Relaxed structures: Sn2Sb2Se5

In Sn2Sb2Se5, one Sb atom in 8 was replaced by Si, Ge or As. All runs used one cell of 36 atoms, in which the atoms and the lattice relaxed.

Sn2Sb2Se5 (P-3m1), relaxed in r2SCAN+rVV10:
{"group": "P-3m1", "cell": {"a": 4.109, "c": 16.641}, "sites": [["Sb", "2c", 0, 0, 0.3264], ["Se", "1a", 0, 0, 0], ["Se", "2d", "1/3", "2/3", 0.4151], ["Se", "2d", "1/3", "2/3", 0.7867], ["Sn", "2d", "1/3", "2/3", 0.1085]]}

Sn2Sb2Se5 (P-3m1), relaxed in rVV10:
{"group": "P-3m1", "cell": {"a": 4.206, "c": 16.65}, "sites": [["Sb", "2c", 0, 0, 0.3319], ["Se", "1a", 0, 0, 0], ["Se", "2d", "1/3", "2/3", 0.4224], ["Se", "2d", "1/3", "2/3", 0.7828], ["Sn", "2d", "1/3", "2/3", 0.1101]]}

Si substituting for Sb in Sn2Sb2Se5 (P-3m1), 1 in 8, relaxed in r2SCAN+rVV10:
{"group": "P3m1", "cell": {"a": 8.165, "c": 16.527}, "sites": [["Sb", "1a", 0, 0, 0.6757], ["Sb", "3d", 0.0001, 0.5, 0.6703], ["Sb", "3d", 0.5015, 0.0031, 0.3272], ["Se", "1a", 0, 0, 0.9991], ["Se", "1b", "1/3", "2/3", 0.2133], ["Se", "1b", "1/3", "2/3", 0.5774], ["Se", "1c", "2/3", "1/3", 0.417], ["Se", "1c", "2/3", "1/3", 0.7838], ["Se", "3d", 0.001, 0.5005, 0.0005], ["Se", "3d", 0.1517, 0.3034, 0.4121], ["Se", "3d", 0.1663, 0.3326, 0.7861], ["Se", "3d", 0.3317, 0.1658, 0.2152], ["Se", "3d", 0.3337, 0.1669, 0.582], ["Si", "1a", 0, 0, 0.3344], ["Sn", "1b", "1/3", "2/3", 0.8964], ["Sn", "1c", "2/3", "1/3", 0.1186], ["Sn", "3d", 0.1663, 0.3326, 0.11], ["Sn", "3d", 0.334, 0.167, 0.8913]]}

Si substituting for Sb in Sn2Sb2Se5 (P-3m1), 1 in 8, relaxed in rVV10:
{"group": "P3m1", "cell": {"a": 8.355, "c": 16.595}, "sites": [["Sb", "1a", 0, 0, 0.671], ["Sb", "3d", 0.0005, 0.5002, 0.6651], ["Sb", "3d", 0.5009, 0.0018, 0.3327], ["Se", "1a", 0, 0, 0.9999], ["Se", "1b", "1/3", "2/3", 0.2178], ["Se", "1b", "1/3", "2/3", 0.5708], ["Se", "1c", "2/3", "1/3", 0.4237], ["Se", "1c", "2/3", "1/3", 0.7807], ["Se", "3d", 0.0012, 0.5006, 0.9993], ["Se", "3d", 0.1547, 0.3093, 0.4199], ["Se", "3d", 0.1662, 0.3323, 0.7817], ["Se", "3d", 0.3329, 0.1664, 0.2179], ["Se", "3d", 0.3339, 0.167, 0.5756], ["Si", "1a", 0, 0, 0.3412], ["Sn", "1b", "1/3", "2/3", 0.8948], ["Sn", "1c", "2/3", "1/3", 0.1197], ["Sn", "3d", 0.1661, 0.3322, 0.1116], ["Sn", "3d", 0.3343, 0.1671, 0.8897]]}

Ge substituting for Sb in Sn2Sb2Se5 (P-3m1), 1 in 8, relaxed in r2SCAN+rVV10:
{"group": "P3m1", "cell": {"a": 8.184, "c": 16.481}, "sites": [["Ge", "1a", 0, 0, 0.3286], ["Sb", "1a", 0, 0, 0.6733], ["Sb", "3d", 0.001, 0.5005, 0.6716], ["Sb", "3d", 0.0028, 0.5014, 0.3304], ["Se", "1a", 0, 0, 0.9997], ["Se", "1b", "1/3", "2/3", 0.2144], ["Se", "1b", "1/3", "2/3", 0.5804], ["Se", "1c", "2/3", "1/3", 0.4196], ["Se", "1c", "2/3", "1/3", 0.7852], ["Se", "3d", 0.0003, 0.5001, 0.998], ["Se", "3d", 0.1634, 0.3268, 0.4155], ["Se", "3d", 0.1667, 0.3334, 0.7849], ["Se", "3d", 0.3307, 0.1654, 0.2122], ["Se", "3d", 0.3325, 0.1662, 0.581], ["Sn", "1b", "1/3", "2/3", 0.8941], ["Sn", "1c", "2/3", "1/3", 0.1145], ["Sn", "3d", 0.1656, 0.3311, 0.1109], ["Sn", "3d", 0.3347, 0.1674, 0.8922]]}

Ge substituting for Sb in Sn2Sb2Se5 (P-3m1), 1 in 8, relaxed in rVV10:
{"group": "P3m1", "cell": {"a": 8.381, "c": 16.54}, "sites": [["Ge", "1a", 0, 0, 0.3342], ["Sb", "1a", 0, 0, 0.6683], ["Sb", "3d", 0.0009, 0.5005, 0.6667], ["Sb", "3d", 0.0031, 0.5015, 0.3352], ["Se", "1a", 0, 0, 0.9992], ["Se", "1b", "1/3", "2/3", 0.2173], ["Se", "1b", "1/3", "2/3", 0.5745], ["Se", "1c", "2/3", "1/3", 0.4252], ["Se", "1c", "2/3", "1/3", 0.7816], ["Se", "3d", 0.0006, 0.5003, 0.998], ["Se", "3d", 0.1642, 0.3285, 0.4221], ["Se", "3d", 0.1663, 0.3326, 0.7811], ["Se", "3d", 0.3308, 0.1654, 0.2158], ["Se", "3d", 0.3332, 0.1666, 0.5748], ["Sn", "1b", "1/3", "2/3", 0.893], ["Sn", "1c", "2/3", "1/3", 0.1165], ["Sn", "3d", 0.1655, 0.3309, 0.1124], ["Sn", "3d", 0.3348, 0.1674, 0.8906]]}

As substituting for Sb in Sn2Sb2Se5 (P-3m1), 1 in 8, relaxed in r2SCAN+rVV10:
{"group": "P3m1", "cell": {"a": 8.196, "c": 16.622}, "sites": [["As", "1a", 0, 0, 0.3388], ["Sb", "1a", 0, 0, 0.677], ["Sb", "3d", 0.5008, 0.0016, 0.6712], ["Sb", "3d", 0.5026, 0.0052, 0.3237], ["Se", "1a", 0, 0, 0], ["Se", "1b", "1/3", "2/3", 0.2123], ["Se", "1b", "1/3", "2/3", 0.5811], ["Se", "1c", "2/3", "1/3", 0.4138], ["Se", "1c", "2/3", "1/3", 0.7856], ["Se", "3d", 0.0046, 0.5023, 0.0006], ["Se", "3d", 0.1547, 0.3093, 0.413], ["Se", "3d", 0.1649, 0.3298, 0.7864], ["Se", "3d", 0.336, 0.168, 0.2158], ["Se", "3d", 0.3362, 0.1681, 0.5841], ["Sn", "1b", "1/3", "2/3", 0.8965], ["Sn", "1c", "2/3", "1/3", 0.1164], ["Sn", "3d", 0.167, 0.3341, 0.1076], ["Sn", "3d", 0.3325, 0.1662, 0.8902]]}

As substituting for Sb in Sn2Sb2Se5 (P-3m1), 1 in 8, relaxed in rVV10:
{"group": "P3m1", "cell": {"a": 8.384, "c": 16.631}, "sites": [["As", "1a", 0, 0, 0.3425], ["Sb", "1a", 0, 0, 0.6703], ["Sb", "3d", 0.5003, 0.0007, 0.6663], ["Sb", "3d", 0.5022, 0.0044, 0.3297], ["Se", "1a", 0, 0, 0.0005], ["Se", "1b", "1/3", "2/3", 0.2169], ["Se", "1b", "1/3", "2/3", 0.5735], ["Se", "1c", "2/3", "1/3", 0.4214], ["Se", "1c", "2/3", "1/3", 0.7819], ["Se", "3d", 0.0025, 0.5012, 0.0004], ["Se", "3d", 0.1562, 0.3123, 0.4198], ["Se", "3d", 0.1657, 0.3314, 0.7824], ["Se", "3d", 0.3337, 0.1668, 0.2195], ["Se", "3d", 0.3351, 0.1675, 0.5769], ["Sn", "1b", "1/3", "2/3", 0.8933], ["Sn", "1c", "2/3", "1/3", 0.1168], ["Sn", "3d", 0.1667, 0.3335, 0.11], ["Sn", "3d", 0.3331, 0.1666, 0.8893]]}
